Relaxed structures from a DFT study of SiH2Cl2 adsorbed on Ir(111), with a quarter layer of O in fcc hollows (2×2)

They can include metastable forms and reference structures, such as a clean host or a free molecule. Learned potentials proposed many of the starting structures, and made any amorphous part.

A slab (Cl2H2Ir64O4Si), relaxed in r2SCAN+rVV10 with the first 32 atoms held:
73
Lattice="10.8437 0 0 -5.4218 9.3909 0 0 0 29" pbc="T T F"
Ir 0 1.565 5
Ir 2.711 1.565 5
Ir 5.422 1.565 5
Ir 8.133 1.565 5
Ir -1.355 3.913 5
Ir 1.355 3.913 5
Ir 4.066 3.913 5
Ir 6.777 3.913 5
Ir -2.711 6.261 5
Ir 0 6.261 5
Ir 2.711 6.261 5
Ir 5.422 6.261 5
Ir -4.066 8.608 5
Ir -1.355 8.608 5
Ir 1.355 8.608 5
Ir 4.066 8.608 5
Ir 1.355 0.783 7.213
Ir 4.066 0.783 7.213
Ir 6.777 0.783 7.213
Ir 9.488 0.783 7.213
Ir 0 3.13 7.213
Ir 2.711 3.13 7.213
Ir 5.422 3.13 7.213
Ir 8.133 3.13 7.213
Ir -1.355 5.478 7.213
Ir 1.355 5.478 7.213
Ir 4.066 5.478 7.213
Ir 6.777 5.478 7.213
Ir -2.711 7.826 7.213
Ir 0 7.826 7.213
Ir 2.711 7.826 7.213
Ir 5.422 7.826 7.213
Ir 0.005 0 9.386
Ir 1.357 2.346 9.399
Ir 4.067 2.343 9.377
Ir 6.781 2.34 9.409
Ir -1.351 2.355 9.404
Ir -2.693 4.689 9.396
Ir -0.007 4.686 9.412
Ir 2.712 4.69 9.379
Ir 5.42 4.689 9.377
Ir -1.367 7.029 9.428
Ir 1.358 7.035 9.379
Ir 4.085 7.03 9.435
Ir -4.062 7.055 9.392
Ir -2.712 9.389 9.396
Ir 0.004 9.376 9.37
Ir 2.714 9.377 9.372
Ir 6.756 3.836 11.523
Ir 0.052 1.601 11.619
Ir 2.671 1.615 11.63
Ir 5.458 1.561 11.63
Ir 8.081 1.553 11.619
Ir -1.382 3.921 11.632
Ir 1.376 3.859 11.629
Ir 4.098 3.919 11.555
Ir -2.698 6.296 11.567
Ir -0.036 6.298 11.633
Ir 2.761 6.277 11.639
Ir 5.41 6.27 11.572
Ir -4.065 8.616 11.602
Ir -1.325 8.569 11.625
Ir 1.358 8.598 11.56
Ir 4.038 8.559 11.623
O 4.052 0.786 12.869
O 9.503 0.783 12.851
O 1.359 5.47 12.855
O 6.817 5.857 13.243
Cl -1.449 3.913 13.943
Cl -4.129 8.72 14.141
Si -3.85 6.673 14.635
H -2.489 6.591 15.186
H 5.912 6.358 15.585

A slab (Cl2H2Ir64O4Si), relaxed in r2SCAN+rVV10 with the first 32 atoms held:
73
Lattice="10.8437 0 0 -5.4218 9.3909 0 0 0 29" pbc="T T F"
Ir 0 1.565 5
Ir 2.711 1.565 5
Ir 5.422 1.565 5
Ir 8.133 1.565 5
Ir -1.355 3.913 5
Ir 1.355 3.913 5
Ir 4.066 3.913 5
Ir 6.777 3.913 5
Ir -2.711 6.261 5
Ir 0 6.261 5
Ir 2.711 6.261 5
Ir 5.422 6.261 5
Ir -4.066 8.608 5
Ir -1.355 8.608 5
Ir 1.355 8.608 5
Ir 4.066 8.608 5
Ir 1.355 0.783 7.213
Ir 4.066 0.783 7.213
Ir 6.777 0.783 7.213
Ir 9.488 0.783 7.213
Ir 0 3.13 7.213
Ir 2.711 3.13 7.213
Ir 5.422 3.13 7.213
Ir 8.133 3.13 7.213
Ir -1.355 5.478 7.213
Ir 1.355 5.478 7.213
Ir 4.066 5.478 7.213
Ir 6.777 5.478 7.213
Ir -2.711 7.826 7.213
Ir 0 7.826 7.213
Ir 2.711 7.826 7.213
Ir 5.422 7.826 7.213
Ir -1.351 2.349 9.382
Ir 1.36 2.344 9.396
Ir 6.781 2.346 9.4
Ir 4.07 2.351 9.38
Ir -2.702 4.692 9.378
Ir 0.001 4.692 9.382
Ir 2.719 4.691 9.378
Ir 5.421 4.691 9.38
Ir -4.063 7.046 9.393
Ir -1.354 7.042 9.398
Ir 1.359 7.044 9.382
Ir 4.072 7.042 9.396
Ir -5.411 9.385 9.392
Ir -2.711 9.387 9.394
Ir 0.007 9.385 9.378
Ir 2.712 9.386 9.382
Ir 0.057 1.612 11.625
Ir 2.658 1.609 11.623
Ir 5.478 1.597 11.635
Ir 8.068 1.602 11.635
Ir 6.778 3.848 11.635
Ir -1.353 3.911 11.558
Ir 1.358 3.853 11.63
Ir 4.069 3.911 11.56
Ir -2.641 6.279 11.624
Ir -0.05 6.289 11.633
Ir 2.764 6.289 11.63
Ir 5.357 6.285 11.623
Ir -1.336 8.539 11.624
Ir 4.055 8.536 11.625
Ir -4.063 8.607 11.626
Ir 1.359 8.607 11.558
O 4.061 0.779 12.838
O 9.486 0.784 12.826
O 1.359 5.476 12.845
O 6.778 5.485 12.838
H -3.769 8.433 13.342
Si -4.24 8.713 14.792
Cl 1.117 1.309 15.144
Cl 4.84 7.8 15.153
H -3.167 8.089 15.583

A slab (Cl2H2Ir64O4Si), relaxed in r2SCAN+rVV10 with the first 32 atoms held:
73
Lattice="10.8437 0 0 -5.4218 9.3909 0 0 0 29" pbc="T T F"
Ir 0 1.565 5
Ir 2.711 1.565 5
Ir 5.422 1.565 5
Ir 8.133 1.565 5
Ir -1.355 3.913 5
Ir 1.355 3.913 5
Ir 4.066 3.913 5
Ir 6.777 3.913 5
Ir -2.711 6.261 5
Ir 0 6.261 5
Ir 2.711 6.261 5
Ir 5.422 6.261 5
Ir -4.066 8.608 5
Ir -1.355 8.608 5
Ir 1.355 8.608 5
Ir 4.066 8.608 5
Ir 1.355 0.783 7.213
Ir 4.066 0.783 7.213
Ir 6.777 0.783 7.213
Ir 9.488 0.783 7.213
Ir 0 3.13 7.213
Ir 2.711 3.13 7.213
Ir 5.422 3.13 7.213
Ir 8.133 3.13 7.213
Ir -1.355 5.478 7.213
Ir 1.355 5.478 7.213
Ir 4.066 5.478 7.213
Ir 6.777 5.478 7.213
Ir -2.711 7.826 7.213
Ir 0 7.826 7.213
Ir 2.711 7.826 7.213
Ir 5.422 7.826 7.213
Ir 1.357 2.343 9.395
Ir 4.067 2.344 9.377
Ir 6.783 2.339 9.398
Ir -1.351 2.355 9.403
Ir -2.699 4.693 9.399
Ir -0.008 4.693 9.4
Ir 2.714 4.69 9.375
Ir 5.427 4.694 9.377
Ir -1.349 7.044 9.403
Ir 1.354 7.042 9.377
Ir 4.067 7.047 9.402
Ir -4.056 7.055 9.414
Ir -5.407 9.381 9.401
Ir -2.718 9.379 9.407
Ir 0.002 9.382 9.379
Ir 2.713 9.385 9.375
Ir 6.75 3.889 11.545
Ir 5.397 6.25 11.543
Ir 0.061 1.605 11.621
Ir 2.67 1.609 11.626
Ir 5.466 1.579 11.629
Ir 8.069 1.578 11.619
Ir -1.373 3.914 11.62
Ir 1.377 3.856 11.626
Ir 4.105 3.929 11.556
Ir -2.7 6.253 11.629
Ir -0.017 6.307 11.619
Ir 2.757 6.284 11.629
Ir 4.043 8.547 11.623
Ir -4.065 8.579 11.642
Ir -1.324 8.573 11.614
Ir 1.363 8.607 11.563
O 9.494 0.797 12.829
O 4.057 0.799 12.858
O 1.365 5.46 12.855
Si -2.548 5.943 13.928
Cl -4.132 8.632 13.977
Cl -1.465 4.028 14.073
H -1.632 6.808 14.7
O 6.974 5.512 14.789
H 6.321 6.215 14.893

A slab (Cl2H2Ir64O4Si), relaxed in rev-vdW-DF2 with the first 32 atoms held:
73
Lattice="10.9141 0 0 -5.4571 9.4519 0 0 0 29.1885" pbc="T T F"
Ir 0 1.575 5.033
Ir 2.729 1.575 5.033
Ir 5.457 1.575 5.033
Ir 8.186 1.575 5.033
Ir -1.364 3.938 5.033
Ir 1.364 3.938 5.033
Ir 4.092 3.938 5.033
Ir 6.821 3.938 5.033
Ir -2.729 6.302 5.033
Ir 0 6.302 5.033
Ir 2.729 6.302 5.033
Ir 5.457 6.302 5.033
Ir -4.092 8.664 5.033
Ir -1.364 8.664 5.033
Ir 1.364 8.664 5.033
Ir 4.092 8.664 5.033
Ir 1.364 0.788 7.26
Ir 4.092 0.788 7.26
Ir 6.821 0.788 7.26
Ir 9.55 0.788 7.26
Ir 0 3.15 7.26
Ir 2.729 3.15 7.26
Ir 5.457 3.15 7.26
Ir 8.186 3.15 7.26
Ir -1.364 5.514 7.26
Ir 1.364 5.514 7.26
Ir 4.092 5.514 7.26
Ir 6.821 5.514 7.26
Ir -2.729 7.877 7.26
Ir 0 7.877 7.26
Ir 2.729 7.877 7.26
Ir 5.457 7.877 7.26
Ir -1.354 2.362 9.446
Ir 4.093 2.362 9.446
Ir -2.721 4.729 9.44
Ir 0 4.725 9.44
Ir 2.737 4.724 9.437
Ir 5.459 4.729 9.442
Ir 1.368 7.09 9.441
Ir 0 9.447 9.443
Ir 2.733 9.448 9.441
Ir 1.368 2.356 9.462
Ir 6.826 2.362 9.457
Ir -4.089 7.098 9.457
Ir -1.368 7.091 9.463
Ir 4.104 7.094 9.477
Ir -5.447 9.447 9.454
Ir -2.739 9.444 9.458
Ir -1.359 3.942 11.628
Ir 4.096 3.937 11.634
Ir 1.365 8.663 11.63
Ir 0.049 1.621 11.703
Ir 2.682 1.616 11.692
Ir 5.53 1.617 11.7
Ir 8.129 1.614 11.703
Ir 1.367 3.892 11.695
Ir 6.828 3.875 11.7
Ir -2.673 6.323 11.704
Ir -0.041 6.327 11.704
Ir 2.752 6.313 11.692
Ir 5.407 6.285 11.705
Ir -1.351 8.602 11.693
Ir 4.043 8.618 11.714
Ir -4.056 8.686 11.857
H 5.486 7.925 12.722
O 4.134 0.808 12.911
O 9.526 0.828 12.932
O 1.358 5.504 12.948
O 6.85 5.471 12.939
Si -3.716 8.849 14.205
H -2.365 8.451 14.679
Cl 1.45 1.337 14.927
Cl 5.878 7.673 15.302

A slab (Cl2H2Ir64O4Si), relaxed in vdW-DF2 with the first 32 atoms held:
73
Lattice="11.2731 0 0 -5.6365 9.7628 0 0 0 30.1484" pbc="T T F"
Ir 0 1.627 5.198
Ir 2.818 1.627 5.198
Ir 5.637 1.627 5.198
Ir 8.455 1.627 5.198
Ir -1.409 4.068 5.198
Ir 1.409 4.068 5.198
Ir 4.227 4.068 5.198
Ir 7.045 4.068 5.198
Ir -2.818 6.509 5.198
Ir 0 6.509 5.198
Ir 2.818 6.509 5.198
Ir 5.637 6.509 5.198
Ir -4.227 8.949 5.198
Ir -1.409 8.949 5.198
Ir 1.409 8.949 5.198
Ir 4.227 8.949 5.198
Ir 1.409 0.814 7.499
Ir 4.227 0.814 7.499
Ir 7.045 0.814 7.499
Ir 9.864 0.814 7.499
Ir 0 3.254 7.499
Ir 2.818 3.254 7.499
Ir 5.637 3.254 7.499
Ir 8.455 3.254 7.499
Ir -1.409 5.695 7.499
Ir 1.409 5.695 7.499
Ir 4.227 5.695 7.499
Ir 7.045 5.695 7.499
Ir -2.818 8.136 7.499
Ir 0 8.136 7.499
Ir 2.818 8.136 7.499
Ir 5.637 8.136 7.499
Ir -1.407 2.441 9.745
Ir 4.23 2.442 9.743
Ir -2.81 4.877 9.739
Ir 0.001 4.88 9.744
Ir 2.826 4.877 9.739
Ir 5.636 4.879 9.743
Ir 1.411 7.322 9.744
Ir -5.627 9.757 9.749
Ir 0.007 9.758 9.739
Ir 2.818 9.76 9.745
Ir 1.409 2.439 9.766
Ir 7.046 2.44 9.773
Ir -4.226 7.324 9.755
Ir -1.41 7.323 9.768
Ir 4.229 7.322 9.766
Ir -2.82 9.76 9.755
Ir -1.408 4.066 12.004
Ir 4.231 4.065 12.005
Ir -4.225 8.947 12.044
Ir 1.412 8.949 12.004
Ir 0.093 1.698 12.103
Ir 2.72 1.7 12.103
Ir 5.729 1.681 12.115
Ir 8.352 1.686 12.116
Ir 1.41 3.973 12.11
Ir 7.045 3.961 12.115
Ir -2.714 6.552 12.104
Ir -0.09 6.56 12.113
Ir 2.9 6.555 12.11
Ir 5.524 6.556 12.102
Ir -1.395 8.836 12.105
Ir 4.212 8.833 12.102
O 4.217 0.81 13.243
O 9.87 0.809 13.236
O 7.043 5.707 13.245
O 1.408 5.696 13.266
H -4.245 8.944 14
Si -4.27 8.95 15.521
Cl 1.393 1.167 16.098
Cl 5.263 8.001 16.09
H -3.099 8.241 16.053

A slab (Cl2H2Ir64O4Si), relaxed in rev-vdW-DF2 with the first 32 atoms held:
73
Lattice="10.9141 0 0 -5.4571 9.4519 0 0 0 29.1885" pbc="T T F"
Ir 0 1.575 5.033
Ir 2.729 1.575 5.033
Ir 5.457 1.575 5.033
Ir 8.186 1.575 5.033
Ir -1.364 3.938 5.033
Ir 1.364 3.938 5.033
Ir 4.092 3.938 5.033
Ir 6.821 3.938 5.033
Ir -2.729 6.302 5.033
Ir 0 6.302 5.033
Ir 2.729 6.302 5.033
Ir 5.457 6.302 5.033
Ir -4.092 8.664 5.033
Ir -1.364 8.664 5.033
Ir 1.364 8.664 5.033
Ir 4.092 8.664 5.033
Ir 1.364 0.788 7.26
Ir 4.092 0.788 7.26
Ir 6.821 0.788 7.26
Ir 9.55 0.788 7.26
Ir 0 3.15 7.26
Ir 2.729 3.15 7.26
Ir 5.457 3.15 7.26
Ir 8.186 3.15 7.26
Ir -1.364 5.514 7.26
Ir 1.364 5.514 7.26
Ir 4.092 5.514 7.26
Ir 6.821 5.514 7.26
Ir -2.729 7.877 7.26
Ir 0 7.877 7.26
Ir 2.729 7.877 7.26
Ir 5.457 7.877 7.26
Ir 4.093 2.359 9.439
Ir 2.731 4.722 9.437
Ir 5.462 4.726 9.438
Ir 1.362 7.087 9.439
Ir 0 9.444 9.441
Ir 2.731 9.447 9.437
Ir -1.361 2.371 9.464
Ir 1.365 2.359 9.461
Ir 6.826 2.353 9.463
Ir -2.717 4.725 9.459
Ir -0.009 4.724 9.461
Ir -4.084 7.101 9.476
Ir -1.359 7.09 9.47
Ir 4.091 7.093 9.466
Ir -5.443 9.442 9.463
Ir -2.737 9.44 9.469
Ir 6.793 3.917 11.621
Ir 4.13 3.955 11.63
Ir 5.433 6.289 11.618
Ir 1.37 8.663 11.637
Ir 0.054 1.613 11.693
Ir 2.691 1.618 11.699
Ir 5.499 1.589 11.702
Ir 8.127 1.585 11.691
Ir -1.383 3.94 11.694
Ir 1.385 3.885 11.698
Ir -2.72 6.293 11.704
Ir -0.013 6.345 11.692
Ir 2.77 6.323 11.701
Ir -4.091 8.635 11.717
Ir -1.332 8.632 11.686
Ir 4.068 8.609 11.695
O 4.083 0.804 12.949
O 9.557 0.801 12.925
O 1.374 5.494 12.947
Si -2.569 5.991 14.02
Cl -4.144 8.68 14.062
Cl -1.477 4.06 14.157
H -1.646 6.854 14.805
O 7.022 5.543 14.897
H 6.359 6.251 14.993

A slab (Cl2H2Ir64O4Si), relaxed in vdW-DF2 with the first 32 atoms held:
73
Lattice="11.2731 0 0 -5.6365 9.7628 0 0 0 30.1484" pbc="T T F"
Ir 0 1.627 5.198
Ir 2.818 1.627 5.198
Ir 5.637 1.627 5.198
Ir 8.455 1.627 5.198
Ir -1.409 4.068 5.198
Ir 1.409 4.068 5.198
Ir 4.227 4.068 5.198
Ir 7.045 4.068 5.198
Ir -2.818 6.509 5.198
Ir 0 6.509 5.198
Ir 2.818 6.509 5.198
Ir 5.637 6.509 5.198
Ir -4.227 8.949 5.198
Ir -1.409 8.949 5.198
Ir 1.409 8.949 5.198
Ir 4.227 8.949 5.198
Ir 1.409 0.814 7.499
Ir 4.227 0.814 7.499
Ir 7.045 0.814 7.499
Ir 9.864 0.814 7.499
Ir 0 3.254 7.499
Ir 2.818 3.254 7.499
Ir 5.637 3.254 7.499
Ir 8.455 3.254 7.499
Ir -1.409 5.695 7.499
Ir 1.409 5.695 7.499
Ir 4.227 5.695 7.499
Ir 7.045 5.695 7.499
Ir -2.818 8.136 7.499
Ir 0 8.136 7.499
Ir 2.818 8.136 7.499
Ir 5.637 8.136 7.499
Ir 4.224 2.435 9.737
Ir 2.821 4.877 9.732
Ir 5.642 4.886 9.73
Ir 1.401 7.321 9.742
Ir -0.002 9.751 9.744
Ir 2.822 9.759 9.745
Ir -1.405 2.447 9.769
Ir 1.407 2.438 9.765
Ir 7.046 2.426 9.763
Ir -2.803 4.886 9.759
Ir -0.011 4.882 9.761
Ir -4.212 7.339 9.79
Ir -1.41 7.325 9.773
Ir 4.22 7.332 9.765
Ir -2.829 9.749 9.777
Ir -5.619 9.752 9.771
Ir 7.011 4.05 11.989
Ir 4.274 4.092 12.002
Ir 5.607 6.491 11.992
Ir 1.419 8.949 12.009
Ir 0.115 1.707 12.092
Ir 2.748 1.704 12.099
Ir 5.71 1.674 12.108
Ir 8.32 1.685 12.093
Ir 1.436 3.984 12.101
Ir -1.437 4.07 12.056
Ir 2.907 6.542 12.109
Ir -0.059 6.584 12.09
Ir 4.204 8.816 12.096
Ir -4.229 8.912 12.113
Ir -1.376 8.867 12.088
Ir -2.802 6.491 12.155
O 9.869 0.832 13.177
O 4.208 0.834 13.271
O 1.413 5.68 13.273
Si -2.663 6.164 14.512
Cl -4.327 9.039 14.527
Cl -1.582 4.225 14.703
H -1.772 7.059 15.278
O 7.239 5.79 15.371
H 6.641 6.54 15.528
